Relaxed crystal structures

BaFeGaO4 (P63), relaxed in r2SCAN+U:
{"group": "P6_3", "cell": {"a": 5.367, "c": 9.114}, "sites": [["Ba", "2a", 0, 0, 0.25], ["Fe", "2b", "1/3", "2/3", 0.049], ["Ga", "2b", "1/3", "2/3", 0.4515], ["O", "2b", "1/3", "2/3", 0.251], ["O", "6c", 0.6741, 0.6682, 0.0006]]}

MnFeGaO4 (Cm), relaxed in r2SCAN+U:
{"group": "Cm", "cell": {"a": 10.416, "b": 5.962, "c": 6.031, "beta": 125.28}, "sites": [["Mn", "2a", 0.125, 0, 0.125], ["Ga", "2a", 0.3737, 0, 0.8914], ["Fe", "4b", 0.4965, 0.2551, 0.5033], ["Mn", "2a", 0.749, 0, 0.5046], ["Ga", "2a", 0.7529, 0, 0.0122], ["O", "4b", 0.2653, 0.271, 0.2554], ["O", "2a", 0.9983, 0, 0.7231], ["O", "2a", 0.9899, 0, 0.2647], ["O", "4b", 0.2452, 0.2601, 0.7668], ["O", "2a", 0.4989, 0, 0.2721], ["O", "2a", 0.5061, 0, 0.7602]]}

NaMnFeO4 (Pc), relaxed in r2SCAN+U:
{"group": "Pc", "cell": {"a": 5.914, "b": 5.877, "c": 5.035, "beta": 105.82}, "sites": [["Na", "2a", 0.5, 0.3089, 0.167], ["Fe", "2a", -0.0029, 0.1227, -0.1362], ["Mn", "2a", 0.0152, 0.6236, -0.1277], ["O", "2a", 0.1828, 0.1389, 0.2647], ["O", "2a", 0.1915, 0.6129, 0.2555], ["O", "2a", 0.828, 0.1442, 0.4649], ["O", "2a", 0.833, 0.6105, 0.4931]]}

NaCoFeO4 (Pc), relaxed in r2SCAN+U:
{"group": "Pc", "cell": {"a": 5.844, "b": 5.591, "c": 4.872, "beta": 105.19}, "sites": [["Na", "2a", 0.5, 0.285, 0.167], ["Fe", "2a", -0.0033, 0.1272, -0.1155], ["Co", "2a", 0.0055, 0.6255, -0.1134], ["O", "2a", 0.175, 0.1165, 0.2736], ["O", "2a", 0.1793, 0.6257, 0.2747], ["O", "2a", 0.8242, 0.1269, 0.4988], ["O", "2a", 0.827, 0.6267, 0.493]]}

NaFeRhO4 (Pc), relaxed in r2SCAN+U:
{"group": "Pc", "cell": {"a": 5.892, "b": 5.961, "c": 5.23, "beta": 105.96}, "sites": [["Na", "2a", 0.5, 0.302, 0.167], ["Fe", "2a", -0.0073, 0.1253, -0.1369], ["Rh", "2a", 0.0136, 0.6277, -0.125], ["O", "2a", 0.1791, 0.1243, 0.2515], ["O", "2a", 0.196, 0.6178, 0.2677], ["O", "2a", 0.8221, 0.1307, 0.4785], ["O", "2a", 0.8259, 0.6163, 0.4872]]}

NaFeVO4 (Pc), relaxed in r2SCAN+U:
{"group": "Pc", "cell": {"a": 5.904, "b": 5.873, "c": 5.129, "beta": 106.19}, "sites": [["Na", "2a", 0.5, 0.297, 0.167], ["Fe", "2a", -0.0354, 0.1337, -0.1363], ["V", "2a", 0.0267, 0.6318, -0.1117], ["O", "2a", 0.1736, 0.1378, 0.2836], ["O", "2a", 0.1911, 0.62, 0.2796], ["O", "2a", 0.8139, 0.1297, 0.4815], ["O", "2a", 0.826, 0.6006, 0.4993]]}

LiMnFeO4 (Cm), relaxed in r2SCAN+U:
{"group": "Cm", "cell": {"a": 10.088, "b": 5.772, "c": 5.757, "beta": 124.37}, "sites": [["Li", "2a", 0.117, 0, 0.112], ["Fe", "2a", 0.3377, 0, 0.8475], ["Mn", "4b", 0.4726, 0.2568, 0.4739], ["Li", "2a", 0.7285, 0, 0.4762], ["Fe", "2a", 0.7262, 0, -0.0147], ["O", "4b", 0.2549, 0.262, 0.2482], ["O", "2a", -0.0246, 0, 0.6906], ["O", "2a", 0.9748, 0, 0.2547], ["O", "4b", 0.2072, 0.2609, 0.7148], ["O", "2a", 0.4783, 0, 0.2526], ["O", "2a", 0.4783, 0, 0.7102]]}

KFeVO4 (Cc), relaxed in r2SCAN+U:
{"group": "Cc", "cell": {"a": 5.341, "b": 9.635, "c": 9.134, "beta": 89.59}, "sites": [["K", "4a", -0.04, 0.0108, 0.25], ["Fe", "4a", -0.036, 0.341, 0.0531], ["V", "4a", -0.0401, 0.3408, 0.4467], ["O", "4a", -0.0994, 0.364, 0.2652], ["O", "4a", 0.1778, 0.174, 0.0363], ["O", "4a", 0.1275, 0.518, 0.0086], ["O", "4a", -0.365, 0.3068, -0.0337]]}

KFeCrO4 (Cc), relaxed in r2SCAN+U:
{"group": "Cc", "cell": {"a": 5.39, "b": 9.284, "c": 9.054, "beta": 90.02}, "sites": [["K", "4a", -0.04, 0.0066, 0.25], ["Fe", "4a", -0.0314, 0.3385, 0.0616], ["Cr", "4a", -0.0331, 0.3343, 0.4465], ["O", "4a", -0.1191, 0.3486, 0.2614], ["O", "4a", 0.1954, 0.186, 0.0501], ["O", "4a", 0.1269, 0.5093, 0.0022], ["O", "4a", -0.3324, 0.3133, -0.0378]]}

NaFeCrO4 (Pc), relaxed in r2SCAN+U:
{"group": "Pc", "cell": {"a": 5.88, "b": 5.841, "c": 5.099, "beta": 105.69}, "sites": [["Na", "2a", 0.5, 0.303, 0.167], ["Fe", "2a", -0.0173, 0.1266, -0.1361], ["Cr", "2a", 0.0201, 0.6224, -0.1257], ["O", "2a", 0.1738, 0.1346, 0.2634], ["O", "2a", 0.1937, 0.6109, 0.2676], ["O", "2a", 0.8233, 0.1408, 0.4751], ["O", "2a", 0.8292, 0.6053, 0.492]]}

NaMnFeO4 (Cmc21), relaxed in r2SCAN+U:
{"group": "Cmc2_1", "cell": {"a": 2.902, "b": 9.703, "c": 9.856}, "sites": [["Na", "4a", 0, 0.3882, 0.248], ["Fe", "4a", 0, 0.1344, 0.0751], ["Mn", "4a", 0, 0.1346, 0.4244], ["O", "4a", 0, 0.0663, 0.2517], ["O", "4a", 0, 0.4944, -0.0119], ["O", "4a", 0, 0.7719, 0.0956], ["O", "4a", 0, 0.7552, 0.3881]]}

NaMnFeO4 (P-1), relaxed in r2SCAN+U:
{"group": "P-1", "cell": {"a": 5.016, "b": 5.866, "c": 5.901, "alpha": 105.17, "beta": 80.7, "gamma": 90.45}, "sites": [["Na", "2i", 0.6914, 0.2612, 0.5018], ["Fe", "2i", 0.754, 0.1151, -0.0216], ["Mn", "2i", 0.7517, 0.6244, 0.0029], ["O", "2i", 0.0523, 0.19, 0.1793], ["O", "2i", 0.5629, 0.9108, 0.1885], ["O", "2i", 0.0449, 0.6578, 0.1809], ["O", "2i", 0.5394, 0.429, 0.177]]}

KMnFeO4 (Pc), relaxed in r2SCAN+U:
{"group": "Pc", "cell": {"a": 6.609, "b": 5.889, "c": 5.067, "beta": 104}, "sites": [["K", "2a", 0.5, 0.2788, 0.29], ["Fe", "2a", -0.0016, 0.1233, 0.0165], ["Mn", "2a", 0.0092, 0.6237, 0.0209], ["O", "2a", 0.1612, 0.1373, 0.4124], ["O", "2a", 0.1646, 0.6129, 0.3936], ["O", "2a", 0.8452, 0.1415, 0.6255], ["O", "2a", 0.8512, 0.6118, 0.6471]]}

KMnFeO4 (P1), relaxed in r2SCAN+U:
{"group": "P1", "cell": {"a": 5.059, "b": 5.891, "c": 6.536, "alpha": 89.26, "beta": 75.77, "gamma": 89.83}, "sites": [["K", "1a", 0.98, 0, 0], ["K", "1a", 0.3841, 0.491, -0.0042], ["Mn", "1a", 0.1894, 0.9928, 0.4905], ["Mn", "1a", 0.6873, 0.2399, 0.4951], ["Fe", "1a", 0.1826, 0.4931, 0.5068], ["Fe", "1a", 0.6874, 0.7397, 0.4936], ["O", "1a", 0.0631, 0.2348, 0.3364], ["O", "1a", 0.0852, 0.7567, 0.3321], ["O", "1a", 0.2912, 0.7561, 0.6597], ["O", "1a", 0.3127, 0.2268, 0.6552], ["O", "1a", 0.5624, 0.0048, 0.3369], ["O", "1a", 0.5784, 0.4786, 0.338], ["O", "1a", 0.7911, 0.4732, 0.6577], ["O", "1a", 0.8163, -0.0009, 0.6475]]}
